Relaxed structures: amorphous SiO2/HfO2 with an oxide layer of 50% Eu and 50% Sr

Each slab has the added oxide between SiO2 below and HfO2 above. Learned potentials melted, quenched and relaxed it. DFT then relaxed only its middle, for up to 12 steps.

A slab (Eu4Hf24O106Si24Sr4), relaxed in r2SCAN:
162
Lattice="10.5 0 0 0 10.5 0 0 0 29" pbc="T T F"
O 4.816 9.271 5.126
O 5.303 1.534 5.252
O 2.946 6.941 5.349
O 7.318 10.379 5.337
O 1.127 8.597 5.44
O 5.71 4.229 5.553
Si 5.718 0.02 5.7
O 1.994 0.681 5.77
O 5.503 6.865 5.834
Si 4.252 7.87 5.842
O 0.053 6.23 5.916
Si 1.434 7.113 6.035
O 9.991 10.393 6.043
Si 5.011 2.874 6.134
O 3.381 3.003 6.1
O 7.854 5.862 6.052
O 0.699 2.908 6.21
Si 8.499 0.38 6.349
O 8.59 2.023 6.327
Si 6.28 5.552 6.341
Si 1.025 9.971 6.269
Si 2.096 2.129 6.526
Si 9.253 5.872 6.884
Si 9.8 2.844 7.057
O 5.594 0.103 7.323
O 3.852 8.416 7.309
O 9.397 4.352 7.423
O 5.571 2.79 7.679
O 1.685 7.072 7.655
O 1.512 9.627 7.799
O 8.112 10.235 7.793
O 6.005 5.307 7.942
O 2.183 1.842 8.13
O 9.069 6.907 8.148
Si 2.499 8.381 8.19
O 10.091 1.973 8.393
Si 6.66 10.375 8.505
Si 5.738 3.947 8.818
O 6.857 8.662 8.981
Si 1.02 2.196 9.177
Si 8.188 7.733 9.296
O 0.908 3.698 9.708
O 4.347 3.985 9.682
O 2.876 8.378 9.744
O 6.306 0.734 9.794
O 6.994 3.837 9.85
O 9.283 8.618 10.138
O 1.419 1.123 10.329
O 7.742 6.461 10.253
Si 7.895 4.925 10.76
O 9.281 4.137 10.865
O 3.843 6.152 11.048
Sr 4.064 0.386 11.065
Si 3.741 4.518 11.139
Si 3.265 7.667 11.196
Si 0.541 4.059 11.312
Sr 8.033 1.644 11.351
O 2.295 4.015 11.598
Si 9.24 9.133 11.702
O 4.358 8.644 11.821
O 10.135 0.033 11.851
Si 0.87 1.1 11.875
O 1.875 7.653 12.01
O 0.204 2.578 12.117
O 0.363 5.495 12.089
O 7.773 9.597 12.095
O 4.782 3.883 12.213
O 7.161 5.022 12.212
O 9.85 7.92 12.612
O 2.115 0.697 12.774
Si 0.649 6.922 12.777
Sr 6.32 7.858 13.022
Si 6.133 4.087 13.117
O 6.783 2.598 13.292
O 0.97 6.755 14.335
O 5.827 5.018 14.379
O 5.934 9.583 14.548
Eu 2.253 0.652 15.038
Eu 6.756 1.125 15.12
O 2.934 8.923 15.299
O 4.489 0.928 15.383
O 8.616 10.23 15.365
O 0.301 1.321 15.957
O 2.62 2.679 15.969
Hf 1.703 7.556 16.002
Hf 4.875 9.244 16.115
O 5.702 7.448 16.177
Si 9.405 0.619 16.41
Eu 4.927 5.358 16.373
Sr 8.249 6.867 16.534
O 8.353 1.874 16.636
O 5.874 2.965 16.674
O 2.973 6.292 16.727
O 10.438 8.139 16.685
Hf 4.156 2.021 17.059
Eu 0.743 3.384 17.216
O 9.16 4.621 17.198
O 3.087 0.159 17.312
O 5.928 10.382 17.497
O 6.61 5.179 17.834
O 0.832 5.593 17.831
Hf 7.737 3.372 17.897
O 9.765 10.428 17.911
O 3.1 3.964 18.071
O 2.129 8.322 18.193
Hf 0.038 8.444 18.65
O 9.643 2.739 18.848
Hf 2.472 6.313 18.826
O 8.981 7.164 18.816
O 4.488 6.653 19.013
O 4.148 1.594 19.152
O 1.499 1.652 19.22
O 6.988 2.1 19.237
Hf 2.801 10.359 19.212
Hf 6.277 0.346 19.443
Hf 9.915 5.502 19.422
Hf 9.893 0.975 19.635
Hf 5.981 5.605 19.65
Hf 2.883 3.068 19.776
O 0.829 7.002 19.881
O 8.018 4.718 19.981
O 4.538 9.739 20.044
O 0.858 9.867 19.996
O 8.132 10.155 20.011
O 4.645 4.241 20.146
O 1.244 4.369 20.075
O 2.811 0.592 21.686
O 6.306 0.589 21.688
O 9.811 0.588 21.692
O 2.813 5.842 21.694
O 6.308 5.838 21.697
O 9.808 5.838 21.696
O 2.805 3.315 21.889
O 6.307 3.314 21.888
O 9.811 3.311 21.887
O 2.807 8.566 21.891
O 6.309 8.561 21.887
O 9.808 8.562 21.883
Hf 1.058 4.426 22.181
Hf 4.557 4.428 22.181
Hf 8.06 4.428 22.179
Hf 1.057 9.678 22.173
Hf 4.559 9.676 22.174
Hf 8.058 9.677 22.173
Hf 2.808 1.839 23.273
Hf 6.306 1.841 23.271
Hf 9.809 1.841 23.274
Hf 2.808 7.092 23.278
Hf 6.309 7.09 23.278
Hf 9.809 7.094 23.276
O 1.066 0.546 23.646
O 4.56 0.546 23.646
O 8.051 0.549 23.643
O 1.064 5.798 23.65
O 1.056 2.986 23.706
O 4.554 2.986 23.702
O 8.06 2.988 23.699
O 4.559 5.795 23.656
O 8.06 5.798 23.652
O 1.054 8.239 23.7
O 4.559 8.236 23.699
O 8.059 8.239 23.699

A slab (Eu4Hf24O106Si24Sr4), relaxed in r2SCAN:
162
Lattice="10.5 0 0 0 10.5 0 0 0 29" pbc="T T F"
O 3.835 1.949 5.137
O 5.42 7.312 5.136
O 4.566 9.791 5.219
O 7.179 9.641 5.297
O 4.214 4.76 5.384
O 2.009 0.063 5.57
O 0.617 8.298 5.627
O 9.753 10.49 5.629
O 2.869 7.014 5.675
Si 5.799 8.831 5.702
Si 3.579 0.453 5.78
O 0.619 5.64 5.763
Si 4.319 6.324 5.879
O 7.817 1.751 5.986
Si 3.627 3.347 5.983
Si 8.202 0.136 6.109
Si 0.658 9.84 6.125
O 2.006 3.444 6.161
Si 1.352 7.005 6.223
O 9.778 3.491 6.271
Si 0.667 4.243 6.593
Si 8.435 2.931 6.971
O 5.976 8.555 7.295
O 3.978 0.544 7.358
O 4.425 3.103 7.379
O 7.401 4.099 7.494
O 4.625 6.351 7.482
O 0.725 9.852 7.734
O 8.092 10.269 7.704
O 1.272 7.04 7.857
Si 4.677 1.736 8.217
O 0.771 4.534 8.192
O 8.822 2.155 8.338
Si 5.634 7.336 8.308
O 6.238 1.427 8.541
Si 7.788 0.97 8.752
O 6.863 6.361 8.758
Si 7.217 4.782 8.949
Si 1.121 5.912 9.005
Si 1.078 9.939 9.299
O 4.798 8.048 9.527
O 2.141 8.752 9.622
O 4.05 1.956 9.671
O 1.786 0.806 9.77
O 6.114 3.916 9.755
O 8.548 4.653 9.906
O 10.468 6.532 9.931
O 2.374 5.634 9.98
O 7.876 0.347 10.232
O 10.273 9.959 10.274
Si 3.56 8.641 10.409
Si 3.127 1.116 10.669
O 8.543 8.144 10.769
O 4.744 5.587 11.045
Si 8.795 9.748 11.001
O 3.85 10.142 10.964
Si 9.857 7.238 11.225
Si 5.662 4.29 11.277
Si 3.204 5.889 11.356
Si 8.534 4.686 11.53
O 3.254 7.543 11.609
O 2.637 1.932 11.939
O 7.009 4.834 12.021
O 9.219 6.023 12.14
O 5.011 3.198 12.204
O 9.275 3.403 12.225
O 0.245 8.043 12.262
O 8.708 10.034 12.574
Sr 0.57 0.732 12.677
O 2.723 5.1 12.673
Hf 3.504 3.193 13.526
Si 9.022 3.1 13.827
O 2.315 10.04 13.787
Sr 1.993 7.688 13.87
Eu 8.767 7.908 14.03
O 4.42 1.334 14.206
O 7.452 3.157 14.164
O 9.503 1.616 14.333
Sr 6.954 0.619 14.469
O 2.047 2.111 14.552
Si 2.976 0.716 14.675
O 9.988 3.96 14.821
O 4.221 4.197 15.093
O 0.013 7.339 15.134
O 7.832 6.286 15.401
O 7.545 8.985 15.416
Eu 6.419 4.59 15.516
O 2.979 0.209 16.201
Eu 9.88 5.627 16.34
Hf 9.685 2.334 16.357
O 8.214 1.08 16.714
O 8.191 3.766 16.769
Sr 2.706 4.202 17.32
Eu 7.304 7.773 17.299
O 0.472 1.362 17.589
O 0.071 3.713 17.707
O 6.212 5.571 17.783
O 3.732 6.514 17.806
Hf 2.226 0.398 17.963
O 1.077 6.116 17.979
O 6.067 9.561 17.959
O 0.973 9.188 18.09
Hf 7.445 0.491 18.429
O 6.504 2.437 18.361
O 8.812 6.071 18.383
O 3.459 1.813 18.594
Hf 7.588 4.297 18.606
O 8.58 9.161 18.591
O 3.403 9.433 18.64
Hf 2.312 7.653 18.651
O 3.9 4.222 19.377
Hf 0.009 2.438 19.505
Hf 4.874 5.94 19.468
O 9.059 0.947 19.575
Hf 4.959 2.546 19.643
Hf 10.413 5.601 19.571
Hf 10.215 9.573 19.58
Hf 5.051 9.162 19.667
O 9.093 3.913 19.852
O 6.252 7.559 19.94
O 1.111 0.639 20.028
O 6.011 0.539 20.086
O 1.141 4.059 20.114
O 6.26 4.248 20.149
O 3.644 7.472 20.144
O 0.718 7.58 20.09
O 10.327 2.345 21.728
O 5.073 2.361 21.727
O 10.331 5.848 21.729
O 5.076 5.851 21.727
O 5.074 9.349 21.72
O 10.324 9.354 21.722
O 2.351 2.355 21.926
O 7.601 2.355 21.921
O 7.606 5.849 21.916
O 2.354 5.852 21.922
O 2.351 9.354 21.915
O 7.598 9.35 21.926
Hf 1.236 0.603 22.209
Hf 6.489 0.603 22.208
Hf 1.238 4.103 22.214
Hf 6.485 4.103 22.212
Hf 1.239 7.603 22.206
Hf 6.487 7.598 22.208
Hf 3.822 2.354 23.312
Hf 9.072 2.35 23.31
Hf 9.072 5.849 23.309
Hf 3.824 5.853 23.312
Hf 9.075 9.35 23.308
Hf 3.822 9.352 23.303
O 2.675 0.601 23.734
O 5.115 0.605 23.675
O 7.926 0.604 23.735
O 10.365 0.598 23.682
O 2.675 4.106 23.743
O 5.116 4.106 23.686
O 7.924 4.103 23.738
O 10.365 4.098 23.684
O 2.675 7.607 23.733
O 5.116 7.603 23.679
O 7.925 7.596 23.735
O 10.366 7.605 23.676

A slab (Eu4Hf24O106Si24Sr4), relaxed in r2SCAN:
162
Lattice="10.5 0 0 0 10.5 0 0 0 29" pbc="T T F"
O 3.696 0.195 5.103
O 1.957 2.213 5.141
O 0.95 10.071 5.19
O 6.264 9.827 5.304
O 7.103 7.134 5.477
O 8.821 9.131 5.486
Si 2.177 0.62 5.564
O 6.562 4.452 5.571
O 9.173 5.46 5.567
O 1.336 4.87 5.657
O 0.394 7.495 5.818
O 3.919 3.954 5.916
Si 7.304 8.705 5.931
Si 5.102 0.3 5.96
Si 2.313 3.588 6.007
Si 7.601 5.665 6.014
Si 10.387 9.056 5.974
O 5.554 1.892 6.08
Si 0.138 5.901 6.168
Si 5.445 3.518 6.374
O 2.238 0.575 7.172
O 4.855 10.169 7.444
O 6.982 8.707 7.545
O 10.259 9.547 7.517
O 2.057 3.175 7.555
O 7.612 5.646 7.636
O 0.058 5.784 7.782
O 5.776 3.847 7.964
Si 1.889 1.726 8.239
O 4.657 7.613 8.349
Si 5.565 8.991 8.31
O 0.335 1.472 8.636
Si 6.919 4.729 8.768
Si 10.296 10.442 8.845
O 8.711 0.565 9.166
O 3.234 1.362 9.332
O 7.888 3.493 9.319
Si 0.102 6 9.353
O 6.169 1.59 9.519
O 3.346 5.595 9.725
O 6.055 5.684 9.744
Si 4.644 6.541 9.655
O 0.922 7.384 9.682
O 5.284 9.734 9.741
Si 7.79 1.86 9.828
Si 4.782 0.826 9.889
O 9.082 6.255 9.926
O 0.875 4.771 10.046
O 0.63 9.922 10.116
Si 0.684 8.471 10.849
Si 2.315 4.925 10.854
O 4.648 7.343 11.07
O 7.205 7.876 11.197
Si 8.609 7.073 11.252
O 8.184 1.882 11.379
O 4.553 0.933 11.511
O 2.807 3.576 11.486
O 9.727 8.214 11.505
O 1.953 6 12.025
O 1.809 8.593 11.998
Sr 2.103 1.484 12.124
Si 5.818 7.822 12.062
O 8.496 5.957 12.421
O 5.403 9.196 12.75
Si 5.016 0.274 12.948
Si 1.869 7.256 13.038
O 6.083 6.718 13.273
Eu 8.226 2.418 13.455
O 6.32 0.954 13.639
O 6.903 4.183 13.633
Si 7.358 5.692 13.555
O 0.289 2.26 13.771
O 0.466 7.359 13.839
O 3.691 0.355 13.861
O 3.154 7.262 13.984
Sr 3.989 5.162 14.841
O 1.502 4.59 14.894
O 7.568 9.271 14.896
Si 0.6 3.232 15.049
O 8.003 6.23 14.958
O 8.401 1.254 15.446
O 9.616 3.847 15.509
Eu 10.359 6.148 15.517
Sr 3.464 9.054 15.461
Sr 9.998 9.859 15.521
Hf 6.576 0.496 15.713
O 5.589 2.178 15.941
Hf 7.06 7.752 15.948
O 1.206 2.369 16.307
O 5.21 6.896 16.278
O 1.314 8.014 16.372
O 8.971 7.939 16.723
O 5.714 9.292 16.735
Eu 8.814 2.528 17.287
O 10.27 0.68 17.793
O 7.039 0.974 17.836
O 3.258 3.766 17.891
Eu 5.254 2.598 18.02
O 0.05 6.139 18.049
O 3.404 1.135 18.062
O 3.388 6.379 18.07
Hf 1.784 2.433 18.219
O 7.015 6.989 18.245
Hf 1.706 7.517 18.182
Hf 4.98 7.717 18.19
O 7.327 3.973 18.266
O 3.172 8.899 18.411
O 10.391 3.349 18.598
Hf 9.023 7.567 18.635
O 0.294 8.612 19.14
O 8.423 9.246 19.483
O 5.404 9.301 19.472
Hf 10.238 0.002 19.584
Hf 6.944 0.101 19.615
Hf 3.451 5.005 19.582
Hf 6.792 5.299 19.577
Hf 3.637 10.466 19.599
Hf 0.197 4.918 19.711
O 5.199 4.086 19.778
O 1.641 0.907 19.971
O 1.864 3.774 19.955
O 5.12 6.565 20.012
O 5.216 1.242 20.097
O 8.667 1.228 20.148
O 8.771 6.074 20.065
O 1.706 6.351 20.096
O 3.443 5.227 21.746
O 6.945 5.226 21.743
O 10.44 5.225 21.745
O 3.436 10.476 21.746
O 6.94 10.476 21.746
O 10.439 10.476 21.747
O 3.444 2.504 21.946
O 6.946 2.505 21.943
O 10.443 2.504 21.944
O 3.443 7.755 21.94
O 6.942 7.754 21.938
O 10.443 7.754 21.94
Hf 1.692 1.392 22.232
Hf 5.195 1.394 22.23
Hf 8.693 1.392 22.232
Hf 1.693 6.643 22.227
Hf 5.192 6.643 22.226
Hf 8.692 6.642 22.225
Hf 3.444 3.978 23.332
Hf 6.946 3.981 23.33
Hf 10.443 3.978 23.332
Hf 3.442 9.23 23.331
Hf 6.941 9.227 23.329
Hf 10.441 9.229 23.331
O 1.69 0.024 23.704
O 5.19 0.025 23.702
O 8.691 0.025 23.707
O 1.694 5.273 23.701
O 5.195 5.274 23.7
O 8.693 5.277 23.703
O 8.69 8.084 23.75
O 1.692 2.832 23.76
O 5.197 2.834 23.757
O 8.694 2.835 23.757
O 1.692 8.083 23.753
O 5.193 8.082 23.753

A slab (Eu4Hf24O106Si24Sr4), relaxed in r2SCAN:
162
Lattice="10.5 0 0 0 10.5 0 0 0 29" pbc="T T F"
O 8.274 3.358 5.113
O 6.327 1.685 5.194
O 5.627 4.313 5.429
O 10.084 5.055 5.522
O 4.597 10.316 5.554
O 1.891 0.118 5.653
Si 6.782 3.162 5.685
O 0.167 2.249 5.828
Si 9.652 3.538 5.969
O 1.067 7.062 5.975
O 9.02 7.674 5.995
O 9.786 10.264 5.954
Si 5.993 0.391 6.122
O 7.184 9.766 6.057
O 3.271 8.268 6.194
O 3.303 5.57 6.27
Si 10.114 6.482 6.333
Si 3.222 9.884 6.275
Si 0.534 0.724 6.357
Si 8.67 9.215 6.485
Si 4.653 4.762 6.694
Si 2.508 6.942 6.687
O 6.888 3.154 7.313
O 4.352 3.371 7.531
O 5.704 0.952 7.646
O 9.363 3.619 7.552
O 5.41 5.811 7.66
O 3.261 10.345 7.827
O 9.987 6.098 7.925
O 0.81 0.624 7.986
Si 5.638 2.513 8.119
O 8.748 9.251 8.107
O 2.224 7.022 8.279
Si 9.175 4.836 8.591
O 6.569 7.898 8.604
Si 2.168 0.381 8.876
O 7.698 5.417 8.855
Si 6.348 6.304 8.86
O 2.615 1.956 9.295
Si 7.749 8.783 9.308
O 5.827 2.848 9.664
O 2.419 4.765 9.651
Si 2.106 6.382 9.758
O 9.633 4.029 10
O 5.598 5.956 10.23
O 0.601 6.741 10.218
O 8.609 7.734 10.198
O 7.073 9.928 10.244
O 1.78 10.157 10.237
Si 2.496 3.25 10.276
O 10.069 1.262 10.764
O 3.012 7.135 10.849
Si 9.991 7.584 11.003
Si 5.321 2.768 11.189
Si 10.127 2.922 11.151
O 4.798 8.993 11.222
Si 0.586 0.051 11.322
O 1.256 3.115 11.298
O 3.746 3.117 11.321
O 10.361 9.092 11.45
Si 6.002 10.074 11.509
O 5.592 1.227 11.596
Si 5.932 5.691 11.773
O 5.99 4.041 12.041
Si 3.919 7.83 12.011
O 7.269 6.421 12.24
O 9.821 6.666 12.344
O 9.542 3.066 12.63
O 4.779 6.488 12.587
O 1.129 0.447 12.748
O 6.567 9.834 12.953
Si 8.463 6.752 13.297
O 3.231 8.406 13.318
Sr 8.343 1.017 13.513
Eu 1.857 2.224 13.826
O 8.644 8.221 13.905
O 1.383 4.309 14.14
Sr 1.127 7.423 14.074
O 8.375 5.6 14.379
Eu 9.719 3.97 15.043
Sr 5.301 9.05 14.989
O 7.636 2.852 15.076
O 0.235 1.884 15.337
Sr 6.211 4.747 15.271
O 3.381 2.621 15.511
O 7.385 10.35 15.455
Hf 8.617 8.834 15.841
O 3.947 6.518 15.94
O 0.052 8.356 15.928
Eu 2.506 4.761 15.951
O 7.083 7.48 16.02
O 0.454 5.751 16.172
Eu 7.251 1.567 16.891
O 9.275 0.122 17.152
O 5.16 0.652 17.199
O 2.072 0.642 17.333
Hf 0.262 1.567 17.345
O 5.359 3.36 17.294
O 9.251 3.042 17.373
Hf 3.674 1.939 17.485
O 1.782 3.218 17.529
Hf 0.401 7.213 17.597
O 2.065 8.467 17.558
O 5.354 8.583 17.566
Hf 3.727 7.333 17.768
O 8.868 8.025 17.805
Hf 6.92 7.195 17.989
O 2.321 5.933 18.122
O 7.489 5.279 18.167
O 5.167 6.163 18.645
O 7.267 0.304 18.932
O 10.414 5.551 18.879
Hf 8.967 4.159 19.026
Hf 5.595 4.267 19.032
Hf 5.402 9.991 19.047
Hf 9.031 9.737 19.063
Hf 2 9.879 19.06
O 0.22 0.433 19.161
Hf 1.674 4.368 19.152
O 3.696 0.604 19.272
O 3.697 3.416 19.393
O 0.278 8.405 19.497
O 0.166 3.081 19.604
O 7.204 3.154 19.577
O 7.121 8.372 19.598
O 3.696 8.507 19.57
O 1.946 4.361 21.191
O 5.447 4.365 21.192
O 8.938 4.365 21.193
O 1.945 9.61 21.186
O 5.446 9.613 21.188
O 8.937 9.614 21.187
O 1.949 1.834 21.381
O 5.45 1.837 21.387
O 8.948 1.838 21.385
O 1.948 7.084 21.384
O 5.448 7.086 21.388
O 8.947 7.087 21.385
Hf 0.199 2.95 21.673
Hf 3.699 2.95 21.673
Hf 7.198 2.954 21.676
Hf 0.199 8.198 21.669
Hf 3.7 8.199 21.67
Hf 7.198 8.204 21.673
Hf 1.949 0.362 22.769
Hf 5.449 0.364 22.773
Hf 8.947 0.365 22.771
Hf 1.948 5.613 22.773
Hf 5.449 5.614 22.777
Hf 8.947 5.615 22.776
O 0.197 4.319 23.144
O 3.698 4.319 23.146
O 0.196 9.569 23.139
O 3.697 9.568 23.141
O 7.196 9.57 23.149
O 0.2 1.51 23.198
O 3.698 1.509 23.199
O 7.199 1.511 23.199
O 7.196 4.321 23.154
O 0.199 6.761 23.199
O 3.698 6.761 23.201
O 7.199 6.763 23.201

A slab (Eu4Hf24O106Si24Sr4), relaxed in r2SCAN:
162
Lattice="10.5 0 0 0 10.5 0 0 0 30" pbc="T T F"
O 10.432 10.447 5.468
O 2.629 0.649 5.569
O 0.204 5.222 5.566
O 7.85 9.579 5.591
O 0.784 2.546 5.746
O 2.8 4.302 5.685
O 5.471 4.987 5.797
O 8.093 5.905 5.757
O 9.876 7.841 5.919
Si 1.084 0.961 6.049
O 6.049 7.687 5.95
O 5.212 10.276 5.965
Si 1.238 4.073 6.147
Si 9.383 9.387 6.161
O 4.524 2.376 6.281
Si 6.55 6.152 6.264
Si 9.622 6.257 6.266
Si 6.425 9.243 6.349
Si 4.026 0.804 6.437
Si 4.257 4.004 6.38
O 1.032 0.646 7.637
O 1.184 4.244 7.759
O 9.28 9.691 7.766
O 4.113 4.438 7.938
O 6.723 6.075 7.858
O 9.85 6.064 7.885
O 3.598 0.367 7.97
O 6.734 9.429 7.951
Si 8.024 10.09 8.714
Si 2.177 0.593 8.759
O 7.815 1.216 8.805
Si 0.467 5.274 8.779
O 5.628 2.714 9.084
Si 4.697 4.021 9.346
Si 6.65 6.212 9.514
O 1.292 6.383 9.638
O 1.972 9.731 9.619
Si 6.91 2.067 9.812
O 2.282 1.735 9.899
O 10.211 4.378 9.911
O 5.681 5.044 10.037
O 8.113 5.857 10.065
O 3.363 4.012 10.238
O 8.403 9.52 10.16
O 7.928 3.195 10.265
O 6.045 7.419 10.457
Si 8.771 4.509 10.675
Si 2.925 2.699 11.046
O 6.436 1.119 11.051
Si 0.889 6.906 11.127
O 9.939 7.652 11.217
Si 1.771 9.632 11.214
Si 9.356 9.169 11.421
O 0.226 10.145 11.492
O 1.913 8.063 11.645
O 4.289 2.32 11.822
O 1.751 3.119 12.059
Si 5.588 7.319 12.062
O 2.877 10.412 12.081
O 0.931 5.729 12.206
O 8.807 4.415 12.253
Si 5.67 1.661 12.403
O 4.399 6.235 12.437
O 4.94 8.76 12.428
Sr 9.313 1.789 12.846
O 8.59 9.517 12.765
Si 1.371 4.387 13.019
O 6.826 6.904 13.037
O 6.756 2.505 13.208
Si 3.986 9.836 13.189
O 5.054 0.568 13.464
O 0.24 3.813 13.942
Eu 7.373 4.723 13.943
O 2.611 4.956 13.905
Si 4.138 5.567 13.921
O 5.184 4.427 14.263
Eu 8.087 8.227 14.539
O 3.207 9.41 14.498
Sr 1.624 7.496 14.807
O 9.939 1.528 15.097
O 4.111 6.658 15.119
O 8.867 5.815 15.18
O 10.131 8.876 15.388
Sr 5.285 2.414 15.612
Eu 9.953 3.714 15.936
O 7.671 9.934 15.91
O 7.768 3.125 15.954
Hf 9.662 0.097 16.306
O 6.964 6.969 16.341
O 0.372 6.342 16.554
O 3.123 2.05 16.678
Sr 2.864 10.178 16.837
Hf 5.083 6.999 16.912
Hf 8.904 6.476 17.134
O 2.85 7.616 17.392
O 5.272 8.9 17.382
O 5.843 4.18 17.591
O 0.63 0.705 17.673
O 6.034 1.247 17.769
O 8.573 0.789 17.931
O 0.729 4.065 17.852
O 8.66 4.637 17.942
Hf 7.013 9.875 17.863
Hf 7.423 2.888 18.028
O 3.17 4.708 18.056
Hf 1.701 6.132 18.068
O 8.5 8.318 18.058
Hf 2.354 2.849 18.238
O 4.999 6.531 18.842
O 10.148 6.398 19.017
O 3.675 0.045 19.087
Hf 4.94 4.535 19.334
Hf 10.188 0.751 19.539
O 8.98 2.617 19.516
Hf 10.042 4.234 19.535
Hf 5.094 1.256 19.645
Eu 3.752 8.338 19.612
O 3.759 2.842 19.676
O 6.318 3.012 19.762
O 1.056 2.747 19.944
O 2.078 6.568 19.925
O 6.329 10.088 19.868
Hf 9.055 7.904 19.993
O 1.14 9.888 20.069
O 8.921 9.876 20.192
O 7.654 6.606 20.306
O 5.241 5.025 21.432
O 5.21 8.254 21.403
O 0.074 4.753 21.471
O 0.076 1.133 21.642
O 10.495 7.901 21.553
O 5.41 1.213 21.709
O 2.675 4.717 21.711
O 2.598 8.179 21.652
O 2.615 1.061 21.797
Hf 1.775 2.925 21.939
Hf 6.601 9.874 21.945
O 7.87 4.418 22.001
Hf 1.568 6.379 21.958
Hf 1.486 9.876 22.022
Hf 6.811 6.244 22.128
O 7.846 8.27 22.172
O 7.921 0.785 22.597
Hf 6.722 2.723 23.087
Hf 4.085 8.152 23.066
Hf 9.449 4.603 23.185
Hf 4.204 4.853 23.22
Hf 9.507 7.945 23.223
Hf 4.137 0.966 23.319
Hf 9.682 1.266 23.318
O 3.361 2.93 23.39
O 0.445 2.929 23.465
O 0.255 6.355 23.527
O 5.433 6.682 23.503
O 5.38 9.689 23.515
O 8.315 6.295 23.646
O 2.942 6.47 23.556
O 2.83 9.812 23.628
O 10.353 9.84 23.671
O 8.532 2.875 24.027
O 5.893 4.208 24.007
O 5.662 1.656 24.327

A slab (Eu4Hf24O106Si24Sr4), relaxed in r2SCAN:
162
Lattice="10.5 0 0 0 10.5 0 0 0 29" pbc="T T F"
O 8.019 7.15 5.06
O 6.321 9.27 5.165
O 5.318 6.712 5.311
O 8.17 0.663 5.515
O 4.869 4.063 5.452
Si 6.573 7.713 5.638
O 5.598 1.404 5.687
O 0.346 6.641 5.707
O 3.066 2.214 5.865
Si 6.651 0.181 5.952
O 2.818 5.676 5.958
O 0.367 1.914 6.103
Si 4.449 5.534 6.052
Si 9.285 6.987 6.098
Si 4.62 2.615 6.185
O 8.524 3.012 6.284
Si 9.27 1.555 6.38
O 1.88 10.378 6.43
Si 1.857 1.486 6.662
Si 1.638 6.504 6.709
O 9.398 8.479 6.751
O 8.886 5.684 6.981
O 2.342 7.92 7.029
O 6.735 7.722 7.258
Si 8.494 4.187 7.397
O 6.513 10.289 7.55
O 4.791 5.529 7.648
O 9.37 0.597 7.703
Si 1.972 9.331 7.664
O 4.869 2.918 7.786
Si 9.541 9.507 8.007
O 7.057 4.287 8.097
O 2.27 1.735 8.25
O 1.124 5.967 8.175
O 9.59 3.572 8.425
Si 5.484 4.293 8.442
Si 6.81 8.898 8.367
O 0.569 9.319 8.5
O 3.149 9.835 8.656
O 8.336 9.044 8.993
Si 2.5 0.817 9.527
O 5.815 8.764 9.623
Si 1.326 5.576 9.716
Si 10.393 2.84 9.754
O 5.067 4.134 9.985
O 2.89 5.729 10.008
O 0.917 1.322 10.08
O 0.958 4.041 10.078
O 3.615 1.205 10.626
O 0.43 6.59 10.634
O 5.231 6.492 10.662
Si 4.218 5.258 10.771
O 9.352 2.598 10.909
Si 5.161 8.062 10.92
O 3.651 8.558 11.279
Sr 10.002 0.534 12.09
O 5.506 0.171 12.244
Si 4.11 1.04 12.214
Si 0.592 7.207 12.15
O 1.169 8.77 12.196
O 3.849 4.822 12.264
O 6.001 8.17 12.306
Si 2.779 9.004 12.59
O 8.104 9.736 12.649
O 2.829 0.132 12.76
Sr 9.597 4.215 12.789
O 1.885 6.444 12.751
O 9.752 7.061 12.983
Si 6.546 9.621 12.95
O 4.329 2.281 13.161
Si 2.602 5.097 13.308
O 1.473 3.996 13.492
O 9.374 2.073 13.792
O 3.238 8.424 14.007
O 6.275 5.142 14.458
O 6.408 9.237 14.515
Eu 8.777 8.353 14.608
O 3.401 5.349 14.719
Eu 5.159 7.279 14.704
Eu 4.838 3.494 14.905
O 9.847 10.279 14.961
O 9.346 4.705 15.133
Si 9.328 1.339 15.206
Sr 1.626 9.536 15.72
O 7.288 7.07 15.817
Sr 1.148 4.191 15.902
Hf 7.673 5.058 15.888
O 7.913 1.529 16.005
O 10.476 7.66 16.104
O 0.027 1.913 16.23
O 3.321 2.806 16.443
O 6.516 3.57 16.696
O 4.542 8.024 16.773
O 8.558 5.785 17.834
Hf 7.193 2.054 17.851
O 1.811 5.899 17.909
O 1.791 0.586 17.961
Hf 10.409 7.348 18.004
Eu 6.76 7.409 17.952
O 1.716 8.445 17.967
O 5.22 1.196 18.077
O 5.02 5.884 18.052
O 8.748 8.431 18.073
O 8.743 0.594 18.152
Hf 10.443 1.723 18.213
Hf 3.263 2.055 18.194
Hf 3.42 7.288 18.192
O 9.037 3.129 18.488
O 1.341 3.158 18.557
O 3.636 3.607 19.432
O 6.768 3.571 19.355
O 3.723 8.871 19.447
Hf 8.512 4.759 19.531
O 6.703 8.992 19.472
Hf 1.834 4.805 19.568
Hf 5.247 4.779 19.631
Hf 1.759 9.807 19.573
Hf 8.664 9.772 19.586
Hf 5.253 10.336 19.634
O 0.021 8.712 19.749
O 10.434 5.7 19.883
O 0.074 0.764 20.043
O 3.397 0.835 20.061
O 6.989 0.901 20.073
O 3.398 6.122 20.063
O 6.953 6.065 20.052
O 1.71 4.895 21.693
O 5.205 4.896 21.696
O 8.715 4.899 21.695
O 1.705 10.146 21.688
O 5.215 10.147 21.689
O 8.71 10.148 21.688
O 1.714 2.174 21.876
O 5.208 2.175 21.882
O 8.711 2.174 21.882
O 1.711 7.42 21.886
O 5.21 7.422 21.884
O 8.708 7.423 21.884
Hf 3.46 1.057 22.167
Hf 6.96 1.057 22.17
Hf 10.461 1.055 22.169
Hf 3.46 6.303 22.178
Hf 6.959 6.307 22.175
Hf 10.459 6.304 22.178
Hf 1.712 3.639 23.274
Hf 5.209 3.639 23.277
Hf 8.713 3.639 23.275
Hf 1.71 8.89 23.273
Hf 5.211 8.891 23.273
Hf 8.71 8.894 23.273
O 6.96 4.933 23.646
O 3.457 10.181 23.635
O 6.962 10.186 23.645
O 10.459 10.184 23.643
O 3.46 2.487 23.702
O 6.96 2.493 23.698
O 10.463 2.49 23.695
O 3.455 4.93 23.652
O 10.464 4.932 23.653
O 3.462 7.74 23.704
O 6.958 7.743 23.702
O 10.458 7.742 23.701
